Relaxed surfaces of Th2OsSi2 (C2/m)

Miller indices refer to the conventional cell with roughly a = 10.9 Å, b = 4.3 Å, c = 10.3 Å, beta = 118.0°. A slab's termination, or an adsorbate's site, needn't be the most stable one. Unless it was free, the lattice is the bulk crystal's, which may come from another functional.

A (20-1) slab (4 Os, 8 Si and 8 Th atoms, net moment 1.1 μB), relaxed in r2SCAN+rVV10:
20
Lattice="4.2712 0 0 2.1356 9.0924 0 0 0 24.9023" pbc="T T F"
Th 2.136 5.651 7.99
Th 4.271 0.567 8.24
Si 4.271 3.462 8.292
Si 4.271 7.59 8.98
Os 2.136 3.007 9.371
Os 4.271 5.247 9.966
Si 2.136 0.645 10.363
Si 2.136 4.699 11.136
Th 2.136 7.637 11.18
Th 4.271 2.423 11.52
Th 4.271 5.498 13.383
Th 2.136 0.284 13.722
Si 2.136 3.222 13.766
Si 2.136 7.276 14.54
Os 4.271 2.674 14.937
Os 2.136 4.914 15.531
Si 4.271 0.332 15.923
Si 4.271 4.46 16.61
Th 4.271 7.354 16.662
Th 2.136 2.27 16.913

A (20-1) slab with Th2 beyond the crystal's formula (8 Os, 16 Si and 18 Th atoms, net moment 2.1 μB), relaxed in r2SCAN+rVV10:
42
Lattice="4.2712 0 0 0 18.1849 0 0 0 28.4748" pbc="T T F"
Th 0 12.27 8.139
Th 0 15.358 9.716
Th 2.136 6.096 9.76
Th 0 1.043 10.038
Th 2.136 10.08 9.993
Si 2.136 13.077 9.988
Si 0 3.916 10.082
Si 0 7.978 10.774
Si 2.136 17.163 10.808
Os 0 12.558 11.04
Os 2.136 3.468 11.165
Os 2.136 14.781 11.736
Os 0 5.681 11.755
Si 2.136 1.125 12.161
Si 0 10.269 12.214
Si 2.136 5.179 12.911
Si 0 14.273 12.866
Th 2.136 8.133 12.953
Th 0 17.198 12.98
Th 0 2.889 13.321
Th 2.136 12.011 13.342
Th 2.136 15.032 15.133
Th 0 5.969 15.154
Th 2.136 0.725 15.522
Th 0 9.845 15.494
Si 2.136 3.68 15.564
Si 0 12.77 15.609
Si 2.136 7.733 16.314
Si 0 16.774 16.261
Os 0 3.177 16.719
Os 2.136 12.262 16.739
Os 2.136 5.391 17.31
Os 0 14.485 17.435
Si 0 0.881 17.701
Si 2.136 9.88 17.667
Si 0 4.942 18.393
Th 0 7.815 18.437
Si 2.136 13.966 18.487
Th 2.136 16.963 18.482
Th 2.136 2.762 18.714
Th 0 11.685 18.759
Th 0 14.773 20.336

A (20-1) slab with OsTh4 beyond the crystal's formula (8 Os, 14 Si and 18 Th atoms, net moment 4.3 μB), relaxed in r2SCAN+rVV10:
40
Lattice="4.2712 0 0 0 18.1849 0 0 0 24.9023" pbc="T T F"
Th 2.136 12.523 7.459
Th 0 15.102 7.942
Th 2.136 5.686 8.006
Th 0 0.646 8.247
Si 0 3.514 8.285
Th 2.136 9.557 8.371
Si 2.136 16.802 9.034
Si 0 7.527 9.081
Os 0 12.01 9.292
Os 2.136 3.045 9.357
Os 2.136 14.332 9.774
Os 0 5.234 10.006
Si 2.136 0.691 10.386
Si 0 9.72 10.485
Si 0 13.83 10.962
Si 2.136 4.699 11.152
Th 2.136 7.636 11.247
Th 0 16.759 11.193
Th 0 2.436 11.528
Th 2.136 11.601 11.46
Th 0 5.485 13.374
Th 2.136 14.505 13.443
Th 2.136 0.285 13.656
Si 2.136 3.222 13.75
Th 0 9.347 13.709
Si 0 12.276 13.941
Si 0 16.386 14.417
Si 2.136 7.23 14.516
Os 0 2.687 14.896
Os 2.136 11.774 15.128
Os 2.136 4.876 15.545
Os 0 14.096 15.61
Si 0 0.394 15.822
Si 2.136 9.304 15.868
Th 2.136 16.549 16.531
Si 0 4.407 16.618
Th 0 7.275 16.655
Th 2.136 2.235 16.896
Th 0 11.004 16.96
Th 2.136 13.583 17.443
